Relaxed point defects in Cs4BeAsTi3Ga3O16 (P1)

Each is one defect in a periodic cell, named by the atoms that it adds and removes. Nearby atoms may have rearranged, and its site needn't be the most stable one. Unless it was free, the lattice is the bulk crystal's, which may come from another functional.

One O vacancy (As3Be3Cs12Ga9O47Ti9), relaxed in HSE06:
83
Lattice="-9.2856 -5.6906 -0.0093 -0.0866 -5.6746 -9.5809 9.3582 -5.7078 9.5804" pbc="T T T"
Ti -7.547 -9.889 -8.484
O -2.649 -9.452 -7.261
O -6.696 -9.617 -6.929
Cs -0.065 -7.181 -6.621
Be -6.089 -10.348 -5.746
Ti -2.958 -9.856 -5.536
O -4.692 -10.065 -5.24
O -6.909 -11.554 -5.08
O -2.076 -11.369 -5.058
O -2.257 -5.725 -5.115
O 2.359 -8.583 -4.555
O -4.588 -12.853 -4.526
O -2.28 -8.571 -4.451
O -4.818 -7.095 -4.314
As 3.067 -7.122 -4.16
Ga -2.805 -12.682 -4.028
Ga -3.026 -6.956 -4.002
As -6.517 -6.913 -3.948
Cs 0.017 -4.334 -3.053
Cs 0.064 -9.978 -3.037
O 2.885 -6.735 -2.524
O -2.643 -12.276 -2.27
O -2.603 -6.545 -2.27
O -6.401 -6.389 -2.248
Cs -4.584 -9.818 -2.004
Cs -4.58 -4.058 -1.993
Cs 4.75 -9.898 -1.941
O 0.143 -12.707 -1.416
O 0.155 -7.074 -1.438
O 0.151 -1.444 -1.404
Ti -1.591 -12.834 -0.912
Ga 1.886 -12.811 -0.881
Ti -1.584 -7.149 -0.924
Ga 1.909 -7.124 -0.943
Ga -7.392 -7.047 -0.843
O -2.003 -14.551 -0.546
O -2.047 -8.857 -0.546
O -2.012 -3.198 -0.51
O 2.495 -8.693 -0.252
O 2.352 -14.434 -0.203
O -6.768 -8.643 -0.201
O 2.398 -5.821 0.219
O 2.376 -11.562 0.347
O 7.399 -11.75 0.481
O -1.924 -11.75 0.483
O -1.891 -6.084 0.497
O -7.152 -5.897 0.561
Ga -1.597 -9.975 0.846
Ga 7.631 -9.972 0.89
Ga -1.576 -4.314 0.881
Ti 1.948 -9.917 1.007
Ti 1.963 -4.235 0.995
O 0.173 -9.779 1.237
O 0.195 -4.116 1.279
O 0.066 -15.369 1.423
Cs -4.592 -7.268 1.782
Cs 4.629 -7.074 1.935
Cs 4.615 -12.715 2.1
O 6.504 -9.514 2.233
O -2.587 -9.47 2.284
O 2.702 -9.659 2.575
O 2.777 -4.068 2.555
Cs 0.167 -12.683 2.972
Cs 0.178 -7.178 2.994
Ti -2.847 -9.853 4.032
Ti 6.344 -9.841 4.005
Be 3.084 -9.841 4.149
Be 3.168 -4.241 4.1
O 4.656 -9.853 4.398
O 4.728 -4.264 4.37
O -2.012 -11.398 4.495
O 2.377 -11.158 4.821
O 2.425 -5.648 4.751
O 7.252 -8.596 5.021
O 2.379 -8.408 5.004
O -2.005 -8.597 5.076
O 4.747 -7.063 5.111
As 3.119 -6.99 5.494
Ga 6.547 -7.011 5.543
Cs 0.216 -9.972 6.613
O 3.034 -6.793 7.184
O 6.748 -6.651 7.31
Ti 7.783 -7.195 8.683
